Relaxed structures from a DFT study of these cases:
- an O vacancy with added Cl near the interface of amorphous HfO2 on amorphous In3GaZn2O8
- an O vacancy near the interface of amorphous HfO2 on amorphous In3GaZn2O8

They can include metastable forms and reference structures, such as a clean host or a free molecule. Learned potentials proposed many of the starting structures, and made any amorphous part.

A periodic cell (ClGa10Hf40In30O159Zn20, net moment 1 μB), relaxed in r2SCAN:
260
Lattice="11 0 0 0 11 0 0 0 26.6804" pbc="T T T"
O 4.346 5.706 0.332
In 1.728 9.246 0.288
O 5.077 10.972 0.503
Ga 0.837 4.072 0.74
O 3.475 8.234 0.723
O 10.498 5.37 0.895
In 9.62 1.823 0.954
Zn 5.062 1.848 1.063
O 0.416 7.755 1.123
O 6.982 5.282 1.434
Zn 6.909 7.383 1.435
O 7.426 9.628 1.479
O 8.859 7.321 1.583
In 9.627 9.367 1.808
O 0.559 2.606 1.897
O 0.708 10.178 1.922
O 1.933 5.02 2.003
In 4.846 9.482 1.964
In 1.839 0.94 2.066
In 3.659 6.469 2.113
Zn 7.234 0.384 2.295
In 8.871 5.244 2.322
O 3.55 2.15 2.377
Ga 0.738 6.44 2.413
O 9.244 0.383 2.472
O 6.381 2.23 2.523
Zn 5.922 4.089 2.477
O 9.111 3.177 2.738
O 5.38 7.583 2.755
O 3.13 10.39 2.956
Zn 3.013 3.76 3.318
O 2.127 7.305 3.31
O 4.58 4.988 3.482
O 5.791 10.669 3.528
O 10.517 5.861 3.66
Zn 4.298 0.88 3.766
In 1.566 9.215 3.765
In 10.96 3.413 3.949
O 10.287 9.053 3.901
Zn 7.744 2.4 3.952
O 0.693 1.283 4.21
O 7.885 5.592 4.22
In 9.969 0.102 4.516
In 5.771 6.55 4.649
In 9.249 7.343 4.673
O 1.843 3.829 4.848
O 8.015 0.654 4.916
O 7.284 8.05 4.873
In 6.64 9.899 5.301
O 3.52 1.386 5.402
O 9.787 3.684 5.635
O 7.048 3.057 5.659
O 3.877 6.875 5.741
Ga 8.067 4.626 5.838
O 1.872 9.143 5.83
In 1.552 1.394 6.168
In 2.607 5.247 6.189
O 6.296 5.452 6.336
O 4.742 9.698 6.346
O 10.738 0.087 6.508
O 9.876 7.956 6.555
Ga 3.403 8.42 6.599
Ga 4.232 0.424 6.802
Zn 5.46 3.549 6.804
In 7.61 1.375 6.926
Zn 0.3 9.196 6.954
O 7.485 10.303 7.167
O 5.547 1.541 7.383
O 0.983 5.601 7.396
O 3.775 4.151 7.466
O 8.767 5.327 7.458
In 10.569 4.034 7.63
O 2.705 0.415 7.804
O 0.844 2.347 7.926
Ga 9.083 7.095 7.926
O 9.084 2.295 8.019
Zn 6.408 6.034 8.126
O 2.97 8.106 8.424
In 10.349 0.58 8.544
O 6.308 4.021 8.734
O 7.484 7.59 8.735
Zn 1.34 6.696 8.947
O 0.537 9.743 8.864
In 7.006 9.725 9.072
O 10.341 7.035 9.281
Zn 5.37 1.303 9.38
Zn 2.082 2.079 9.39
In 2.631 10.01 9.402
In 4.319 4.444 9.496
O 7.24 1.014 9.585
In 8.05 3.346 9.561
O 4.848 10.378 9.617
O 5.294 6.391 9.74
O 9.085 9.985 9.708
O 10.037 4.257 9.778
O 3.981 2.453 9.915
O 2.647 5.633 10.109
Ga 10.522 8.782 10.262
O 10.4 1.216 10.507
In 3.676 7.42 10.508
O 2.275 0.527 10.747
O 1.284 7.862 10.727
Ga 9.75 5.919 10.781
O 7.907 5.275 10.99
In 6.944 7.115 10.999
O 6.585 9.148 11.138
In 8.492 0.503 11.185
O 1.597 3.004 11.175
O 9.103 7.646 11.368
O 8.387 2.637 11.563
In 10.538 3.064 11.594
O 3.455 9.125 11.639
Ga 5.066 10.14 11.587
Zn 0.718 0.415 11.845
In 3.53 1.97 11.955
In 1.998 4.878 11.984
O 10.844 9.679 12.049
O 3.979 4.123 12.101
O 10.889 5.286 12.134
O 5.407 0.915 12.242
Zn 7.432 4.028 12.398
O 5.279 6.831 12.494
In 1.44 8.375 12.761
O 8.082 10.721 13.039
In 9.162 8.807 13.121
O 10.78 1.558 13.157
Ga 4.814 5.23 13.276
O 2.228 6.466 13.486
O 2.592 1.012 13.58
O 5.182 9.872 13.672
O 6.219 4.141 13.754
O 1.244 3.927 13.938
O 10.742 7.598 13.927
Zn 5.838 8.047 13.949
Cl 9.059 4.393 14.055
O 7.708 7.769 14.107
Hf 6.361 0.421 14.21
Hf 0.255 5.723 14.383
Zn 3.378 10.404 14.359
Zn 9.773 0.751 14.682
Hf 1.184 2.075 14.691
O 2.267 8.797 14.714
O 5.229 1.95 15.099
O 4.305 5.366 15.064
O 8.074 0.478 15.405
O 0.461 10.952 15.378
Hf 3.14 7.041 15.451
Zn 8.319 6.773 15.579
O 10.46 2.449 15.718
O 4.916 8.012 15.684
Hf 5.816 3.93 15.767
O 1.55 5.877 16.004
O 10.012 5.856 16.119
O 2.465 2.418 16.233
O 5.856 10.777 16.182
O 3.102 10.764 16.309
O 7.478 2.833 16.421
O 6.995 5.456 16.383
Hf 9.281 3.838 16.585
Hf 1.354 9.772 16.661
Hf 4.351 1.237 16.849
O 7.657 7.953 17.069
Hf 5.824 8.961 17.212
Hf 7.788 0.941 17.329
O 4.664 3.437 17.338
O 2.523 7.87 17.344
O 10.787 8.271 17.382
O 0.152 4.15 17.675
O 9.485 10.717 17.679
Hf 0.68 6.448 17.773
Hf 2.042 3.346 17.928
O 9.263 2.14 18.24
O 5.946 1.293 18.319
O 8.658 4.708 18.283
Hf 7.082 6.058 18.355
O 5.317 7.403 18.437
Hf 9.044 8.833 18.36
O 4.503 9.917 18.534
O 7.234 10.048 18.529
O 1.29 10.687 18.472
O 3.376 1.906 18.681
O 2.216 5.199 18.778
O 0.917 2.148 19.136
Hf 10.505 0.584 19.239
O 5.991 4.836 19.341
Hf 3.609 8.163 19.38
Hf 5.251 3.021 19.45
Hf 10.087 3.695 19.512
O 8.357 7.211 19.512
O 10.689 5.876 19.565
O 1.474 7.707 19.734
O 10.027 9.503 20.006
Hf 2.516 0.68 20.091
Hf 5.912 10.716 20.052
O 6.842 2.454 20.503
O 4.527 1.049 20.731
O 9.845 1.942 20.722
Hf 1.543 5.782 20.7
O 3.627 6.616 20.697
O 2.724 9.703 20.725
O 8.736 4.505 20.782
O 5.103 9.056 20.921
O 0.654 0.183 21.011
O 4.292 3.702 21.14
O 0.518 3.988 21.076
Hf 9.294 6.362 21.185
Hf 0.71 9.079 21.209
O 7.353 10.68 21.39
O 2.309 1.921 21.721
O 0.111 6.986 21.912
Hf 7.488 3.481 22.015
Hf 0.333 2.121 22.117
O 8.024 7.629 22.107
Hf 4.413 5.499 22.236
O 6.423 5.206 22.389
O 2.275 5.642 22.574
Hf 3.921 9.123 22.602
Hf 4.157 2.147 22.66
Hf 8.213 9.543 22.68
O 1.974 8.564 22.824
O 10.229 9.405 22.8
O 4.191 0.026 23.112
O 8.862 5.387 23.112
O 6.192 2.353 23.254
O 8.905 2.612 23.283
O 4.831 7.362 23.286
O 4.043 4.047 23.623
O 0.616 0.662 23.738
O 0.456 3.239 23.824
Hf 7.256 6.599 23.826
Hf 1.355 6.878 23.863
O 7.278 8.661 24.273
O 8.627 10.93 24.258
Hf 9.742 4.188 24.548
O 3.226 1.834 24.561
Hf 7.522 1.7 24.697
Hf 10.51 10.239 24.712
O 6.136 0.182 24.916
O 10.93 5.902 24.909
O 3.762 9.182 24.852
O 5.754 5.77 25.001
O 2.806 6.296 25.069
O 0.594 8.497 25.247
Hf 4.127 0.105 25.263
Hf 1.19 1.871 25.298
O 8.056 3.507 25.497
O 8.388 6.279 25.514
Hf 3.877 4.285 25.599
Hf 4.49 7.364 25.608
Hf 7.277 9.885 26.092
O 10.846 0.548 26.215
O 10.606 3.101 26.188
O 9.29 9.14 26.217
O 5.316 3.104 26.319
O 2.175 3.504 26.282
Zn 6.766 4.676 26.312
Hf 10.026 7.102 26.363
O 2.387 0.295 26.498
O 7.923 0.953 26.645
O 6.051 8.265 26.555

A periodic cell (ClGa10Hf40In30O159Zn20, charge +1), relaxed in r2SCAN:
260
Lattice="11 0 0 0 11 0 0 0 26.6804" pbc="T T T"
O 4.346 5.727 0.344
In 1.725 9.254 0.28
O 5.089 10.987 0.513
Ga 0.843 4.082 0.742
O 3.465 8.247 0.739
O 10.514 5.391 0.917
In 9.632 1.829 0.952
Zn 5.078 1.862 1.056
O 0.399 7.784 1.143
O 6.989 5.288 1.44
Zn 6.911 7.386 1.438
O 7.434 9.638 1.494
O 8.858 7.329 1.62
In 9.629 9.375 1.81
O 0.578 2.613 1.909
O 0.714 10.198 1.931
In 1.869 0.946 2.013
O 1.936 5.027 2.011
In 4.86 9.483 1.956
In 3.655 6.483 2.121
Zn 7.234 0.404 2.272
In 8.876 5.246 2.327
O 3.564 2.158 2.377
Ga 0.73 6.445 2.409
O 9.251 0.394 2.478
O 6.387 2.241 2.535
Zn 5.915 4.094 2.457
O 9.124 3.18 2.743
O 5.38 7.588 2.773
O 3.14 10.401 2.948
Zn 3.015 3.769 3.303
O 2.119 7.309 3.313
O 4.586 4.99 3.481
O 5.801 10.677 3.528
O 10.521 5.864 3.671
In 1.572 9.225 3.736
Zn 4.302 0.882 3.761
In 10.977 3.406 3.945
O 10.292 9.06 3.911
Zn 7.755 2.397 3.954
O 0.693 1.279 4.224
O 7.895 5.586 4.228
In 9.973 0.105 4.51
In 5.78 6.538 4.648
In 9.256 7.338 4.668
O 1.856 3.829 4.838
O 8.025 0.646 4.919
O 7.295 8.042 4.876
In 6.65 9.894 5.287
O 3.527 1.372 5.405
O 9.783 3.635 5.618
O 7.054 3.038 5.665
O 3.872 6.854 5.731
Ga 8.066 4.608 5.835
O 1.877 9.159 5.802
In 1.561 1.341 6.162
In 2.631 5.211 6.206
O 6.297 5.438 6.333
O 4.748 9.681 6.316
O 10.738 0.045 6.503
O 9.888 7.916 6.561
Ga 3.402 8.412 6.561
Ga 4.25 0.404 6.796
Zn 5.47 3.52 6.821
In 7.629 1.355 6.926
Zn 0.312 9.157 6.943
O 7.495 10.28 7.158
O 5.571 1.506 7.377
O 8.78 5.29 7.442
O 0.966 5.564 7.354
O 3.794 4.133 7.493
In 10.568 3.983 7.61
O 2.723 0.387 7.797
O 0.856 2.303 7.904
Ga 9.092 7.049 7.93
O 9.104 2.254 8.028
Zn 6.41 5.989 8.134
O 2.969 8.098 8.379
In 10.367 0.531 8.539
O 6.327 3.981 8.726
O 7.49 7.548 8.725
Zn 1.297 6.624 8.924
O 0.563 9.699 8.855
In 7.029 9.676 9.061
O 10.325 6.978 9.305
Zn 5.416 1.245 9.381
Zn 2.125 2.039 9.352
In 2.665 9.99 9.395
O 7.288 0.984 9.588
In 8.058 3.299 9.587
In 4.357 4.393 9.55
O 4.895 10.326 9.589
O 9.115 9.912 9.703
O 10.062 4.203 9.751
O 5.303 6.365 9.753
O 4.02 2.384 9.884
O 2.641 5.6 10.024
Ga 10.555 8.727 10.256
In 3.647 7.395 10.408
O 10.437 1.119 10.508
O 2.307 0.489 10.746
O 1.287 7.797 10.703
Ga 9.74 5.819 10.814
O 7.896 5.181 10.948
In 6.965 7.07 10.994
O 1.659 2.988 11.092
O 6.654 9.142 11.14
In 8.513 0.425 11.187
O 9.1 7.537 11.409
In 10.601 2.988 11.519
O 8.445 2.579 11.594
O 3.501 9.069 11.571
Ga 5.104 10.094 11.588
Zn 0.771 0.335 11.856
In 3.563 1.977 11.937
O 4.077 4.169 11.939
In 2.044 4.877 11.925
O 10.884 9.589 12.088
O 5.45 0.895 12.224
O 10.891 5.108 12.159
Zn 7.425 3.922 12.427
O 5.524 6.793 12.582
In 1.455 8.224 12.762
O 10.825 1.546 13.136
O 8.25 10.691 13.082
Ga 4.815 5.232 13.248
In 9.267 8.63 13.17
O 2.535 6.479 13.362
O 2.608 1.035 13.555
O 6.117 3.982 13.723
O 5.184 9.877 13.657
O 1.584 3.902 13.799
O 10.836 7.321 13.894
Cl 8.709 5.026 14.006
Zn 5.892 8.064 14.003
Hf 6.355 0.448 14.224
Zn 3.366 10.393 14.33
Zn 9.712 0.495 14.372
O 7.758 8.129 14.401
Hf 0.22 5.362 14.452
Hf 1.188 2.109 14.655
O 2.193 8.824 14.69
O 5.193 1.92 15.128
O 4.349 5.393 15.056
O 8.099 0.677 15.348
O 10.627 3.348 15.302
O 0.371 0.136 15.435
Hf 3.114 7.04 15.402
Zn 8.345 6.872 15.678
O 4.868 8.041 15.688
Hf 5.779 3.951 15.762
O 1.564 5.807 15.967
O 10.005 5.928 16.239
O 5.91 10.783 16.177
O 2.39 2.377 16.262
O 3.082 10.752 16.278
O 7.446 2.891 16.424
O 6.991 5.46 16.433
Hf 9.181 3.973 16.619
Hf 1.313 9.804 16.65
Hf 4.318 1.227 16.869
O 7.596 7.952 17.169
Hf 5.789 8.982 17.22
Hf 7.777 0.983 17.288
O 4.604 3.451 17.32
O 2.426 7.9 17.29
O 10.739 8.327 17.378
O 0.135 4.181 17.718
Hf 0.633 6.466 17.714
O 9.439 10.748 17.689
Hf 2.037 3.39 17.928
O 9.335 2.206 18.079
O 5.938 1.328 18.301
O 8.626 4.765 18.354
Hf 7.03 6.105 18.396
O 5.255 7.433 18.446
Hf 9.01 8.865 18.403
O 4.469 9.972 18.518
O 7.206 10.077 18.547
O 1.282 10.708 18.456
O 3.368 1.936 18.691
O 2.199 5.252 18.771
O 0.929 2.174 19.144
Hf 10.506 0.617 19.21
Hf 5.227 3.039 19.445
O 5.934 4.865 19.359
Hf 3.574 8.213 19.395
Hf 10.088 3.737 19.509
O 10.68 5.933 19.567
O 8.323 7.244 19.561
O 1.466 7.77 19.761
O 10.016 9.547 20.018
Hf 2.502 0.724 20.104
Hf 5.904 10.75 20.056
O 6.833 2.474 20.486
O 4.514 1.086 20.738
O 9.815 1.969 20.664
Hf 1.53 5.831 20.682
O 3.611 6.662 20.707
O 2.705 9.755 20.75
O 8.748 4.527 20.821
O 5.074 9.087 20.905
O 0.63 0.226 21.003
O 4.282 3.72 21.149
O 0.503 4.015 21.073
Hf 9.286 6.393 21.199
Hf 0.697 9.118 21.225
O 7.317 10.702 21.421
O 2.289 1.948 21.742
O 0.1 7.02 21.928
Hf 7.468 3.499 22.005
Hf 0.301 2.149 22.098
O 8.012 7.655 22.135
Hf 4.4 5.52 22.228
O 6.414 5.228 22.395
O 2.264 5.662 22.568
Hf 3.91 9.145 22.605
Hf 4.145 2.172 22.664
Hf 8.191 9.568 22.702
O 1.966 8.59 22.84
O 10.21 9.434 22.813
O 4.192 0.045 23.121
O 8.856 5.425 23.143
O 6.187 2.371 23.26
O 8.904 2.629 23.266
O 4.824 7.387 23.293
O 4.038 4.072 23.63
O 0.598 0.683 23.736
O 0.45 3.256 23.82
Hf 7.246 6.619 23.835
Hf 1.349 6.892 23.857
O 7.26 8.683 24.301
O 8.619 10.951 24.283
Hf 9.743 4.204 24.539
O 3.22 1.85 24.57
Hf 7.518 1.722 24.697
Hf 10.505 10.258 24.716
O 6.134 0.207 24.93
O 10.923 5.92 24.922
O 3.751 9.203 24.869
O 5.745 5.791 25.013
O 2.801 6.316 25.076
Hf 4.129 0.124 25.265
Hf 1.187 1.897 25.282
O 0.584 8.513 25.257
O 8.063 3.524 25.497
O 8.368 6.313 25.549
Hf 3.88 4.309 25.604
Hf 4.482 7.384 25.61
Hf 7.27 9.904 26.105
O 10.857 0.569 26.224
O 10.609 3.124 26.198
O 9.288 9.159 26.236
O 5.323 3.132 26.332
O 2.18 3.517 26.287
Zn 6.779 4.703 26.307
Hf 10.022 7.117 26.368
O 2.394 0.31 26.518
O 6.03 8.293 26.591
O 7.916 0.976 26.667

A periodic cell (ClGa10Hf40In30O159Zn20, charge +1), relaxed in r2SCAN:
260
Lattice="11 0 0 0 11 0 0 0 26.6804" pbc="T T T"
O 4.356 5.716 0.34
In 1.728 9.245 0.282
O 5.074 10.987 0.519
Ga 0.846 4.073 0.743
O 3.472 8.241 0.735
O 10.513 5.38 0.915
In 9.631 1.825 0.955
Zn 5.063 1.861 1.064
O 0.409 7.772 1.137
O 6.992 5.291 1.44
Zn 6.914 7.389 1.441
O 7.432 9.629 1.488
O 8.863 7.327 1.613
In 9.629 9.376 1.806
O 0.577 2.609 1.914
O 0.712 10.189 1.931
In 1.862 0.939 2.024
O 1.941 5.027 2.001
In 4.852 9.485 1.961
In 3.658 6.481 2.113
Zn 7.227 0.405 2.251
In 8.878 5.244 2.329
O 3.558 2.152 2.388
Ga 0.735 6.44 2.41
O 9.244 0.391 2.478
O 6.392 2.248 2.522
Zn 5.917 4.1 2.46
O 9.124 3.179 2.753
O 5.379 7.59 2.768
O 3.131 10.393 2.959
Zn 3.015 3.77 3.304
O 2.123 7.305 3.314
O 4.585 4.995 3.482
O 5.793 10.688 3.521
O 10.519 5.874 3.668
In 1.565 9.216 3.75
Zn 4.284 0.874 3.778
O 10.288 9.067 3.908
Zn 7.742 2.397 3.953
In 10.973 3.407 3.955
O 0.682 1.286 4.236
O 7.895 5.598 4.229
In 9.96 0.111 4.514
In 5.772 6.552 4.649
In 9.246 7.349 4.657
O 1.849 3.859 4.827
O 8.014 0.657 4.924
O 7.285 8.058 4.865
In 6.633 9.906 5.286
O 3.504 1.371 5.415
O 9.798 3.681 5.635
O 7.057 3.056 5.665
O 3.871 6.879 5.739
Ga 8.075 4.623 5.839
O 1.863 9.155 5.817
In 1.543 1.333 6.184
In 2.611 5.247 6.189
O 6.299 5.455 6.331
O 4.735 9.694 6.327
O 10.715 0.065 6.511
O 9.877 7.935 6.543
Ga 3.392 8.424 6.595
Ga 4.229 0.412 6.815
Zn 5.466 3.547 6.805
In 7.605 1.369 6.936
Zn 0.293 9.179 6.953
O 7.469 10.296 7.155
O 5.542 1.538 7.375
O 0.993 5.589 7.403
O 3.784 4.16 7.463
O 8.77 5.312 7.459
In 10.577 4.024 7.631
O 2.699 0.375 7.809
O 0.846 2.327 7.917
Ga 9.086 7.082 7.922
O 9.089 2.287 8.013
Zn 6.404 6.029 8.122
O 2.966 8.096 8.414
In 10.342 0.567 8.55
O 6.308 4.011 8.729
O 7.488 7.583 8.723
Zn 1.356 6.7 8.949
O 0.53 9.733 8.857
In 7.001 9.717 9.063
O 10.349 7.029 9.271
Zn 5.372 1.304 9.382
Zn 2.07 2.062 9.393
In 2.628 9.978 9.426
In 4.317 4.437 9.499
O 7.244 1.013 9.566
In 8.056 3.347 9.554
O 4.858 10.378 9.597
O 5.298 6.382 9.732
O 9.079 9.984 9.695
O 10.041 4.248 9.77
O 3.972 2.446 9.901
O 2.651 5.633 10.115
Ga 10.514 8.777 10.258
O 10.396 1.212 10.505
In 3.697 7.392 10.555
O 2.265 0.521 10.74
O 1.288 7.872 10.722
Ga 9.754 5.915 10.771
O 7.911 5.272 10.979
In 6.95 7.109 10.996
O 6.58 9.135 11.121
In 8.486 0.503 11.18
O 1.591 2.998 11.167
O 9.106 7.646 11.352
O 8.38 2.635 11.55
In 10.533 3.059 11.601
O 3.456 9.137 11.6
Ga 5.072 10.143 11.575
Zn 0.715 0.412 11.852
In 3.527 1.965 11.948
In 1.992 4.865 11.988
O 10.832 9.677 12.04
O 3.981 4.119 12.084
O 10.885 5.28 12.124
O 5.408 0.917 12.219
Zn 7.435 4.029 12.395
O 5.244 6.836 12.466
In 1.418 8.368 12.762
O 8.065 10.707 13.022
In 9.149 8.801 13.114
O 10.772 1.554 13.157
Ga 4.803 5.229 13.268
O 2.223 6.464 13.471
O 2.587 1.008 13.568
O 6.218 4.159 13.743
O 5.174 9.873 13.651
O 1.239 3.923 13.93
O 10.726 7.591 13.918
Zn 5.823 8.048 13.937
Cl 9.065 4.364 14.046
O 7.689 7.732 14.065
Hf 6.357 0.42 14.208
Hf 0.245 5.718 14.383
Zn 3.373 10.404 14.358
Zn 9.776 0.753 14.698
Hf 1.184 2.07 14.693
O 2.265 8.795 14.697
O 5.227 1.95 15.085
O 4.298 5.367 15.054
O 8.07 0.468 15.397
Hf 3.134 7.043 15.445
O 0.465 10.952 15.372
Zn 8.302 6.77 15.566
O 10.463 2.448 15.723
O 4.912 8.013 15.673
Hf 5.816 3.929 15.76
O 1.54 5.882 15.996
O 9.997 5.85 16.105
O 2.467 2.421 16.229
O 5.847 10.774 16.169
O 3.098 10.764 16.305
O 7.477 2.828 16.41
O 6.992 5.453 16.381
Hf 9.277 3.839 16.586
Hf 1.351 9.773 16.667
Hf 4.348 1.24 16.843
O 7.655 7.956 17.056
Hf 5.82 8.96 17.208
Hf 7.787 0.941 17.326
O 4.67 3.435 17.333
O 2.518 7.873 17.335
O 10.785 8.269 17.38
O 0.147 4.155 17.675
O 9.485 10.717 17.676
Hf 0.682 6.452 17.775
Hf 2.034 3.346 17.927
O 9.257 2.14 18.241
O 5.945 1.292 18.312
O 8.654 4.707 18.286
Hf 7.076 6.057 18.355
O 5.314 7.401 18.43
Hf 9.041 8.832 18.356
O 4.501 9.915 18.532
O 7.231 10.048 18.522
O 1.287 10.689 18.472
O 3.374 1.908 18.678
O 2.215 5.198 18.777
O 0.912 2.149 19.137
Hf 10.5 0.584 19.24
O 5.991 4.834 19.346
Hf 5.25 3.019 19.447
Hf 3.612 8.162 19.383
Hf 10.083 3.697 19.513
O 8.351 7.213 19.509
O 10.687 5.879 19.567
O 1.477 7.706 19.731
O 10.027 9.501 20.003
Hf 5.911 10.715 20.049
Hf 2.515 0.68 20.089
O 6.838 2.445 20.503
O 4.524 1.046 20.73
O 9.841 1.945 20.725
Hf 1.542 5.783 20.701
O 3.627 6.613 20.7
O 2.72 9.704 20.728
O 8.737 4.509 20.792
O 5.098 9.053 20.919
O 0.652 0.186 21.012
O 4.299 3.699 21.145
O 0.518 3.988 21.078
Hf 9.292 6.368 21.182
Hf 0.708 9.08 21.208
O 7.348 10.675 21.392
O 2.31 1.92 21.722
O 0.11 6.989 21.914
Hf 7.483 3.476 22.011
Hf 0.334 2.124 22.112
O 8.02 7.633 22.111
Hf 4.414 5.496 22.237
O 6.425 5.205 22.396
O 2.275 5.642 22.579
Hf 3.918 9.125 22.601
Hf 4.157 2.146 22.66
Hf 8.207 9.546 22.686
O 1.972 8.566 22.829
O 10.223 9.411 22.804
O 4.201 0.024 23.118
O 8.87 5.399 23.124
O 6.193 2.352 23.264
O 8.897 2.617 23.291
O 4.825 7.367 23.293
O 4.044 4.047 23.63
O 0.617 0.663 23.742
O 0.452 3.239 23.829
Hf 7.261 6.598 23.826
Hf 1.357 6.878 23.862
O 7.278 8.659 24.286
O 8.622 10.931 24.275
Hf 9.741 4.192 24.549
O 3.223 1.829 24.565
Hf 7.52 1.708 24.705
Hf 10.511 10.243 24.711
O 6.137 0.185 24.933
O 10.932 5.905 24.922
O 3.752 9.187 24.865
O 5.757 5.777 25.006
O 2.807 6.3 25.08
Hf 4.13 0.107 25.267
Hf 1.191 1.88 25.292
O 0.592 8.5 25.253
O 8.068 3.506 25.518
O 8.387 6.282 25.532
Hf 3.881 4.296 25.603
Hf 4.491 7.37 25.605
Hf 7.282 9.883 26.094
O 10.851 0.555 26.221
O 10.615 3.112 26.203
O 9.295 9.143 26.231
O 5.323 3.119 26.33
O 2.186 3.499 26.292
Zn 6.778 4.691 26.311
Hf 10.03 7.104 26.368
O 2.391 0.3 26.519
O 6.042 8.279 26.575
O 7.921 0.956 26.669
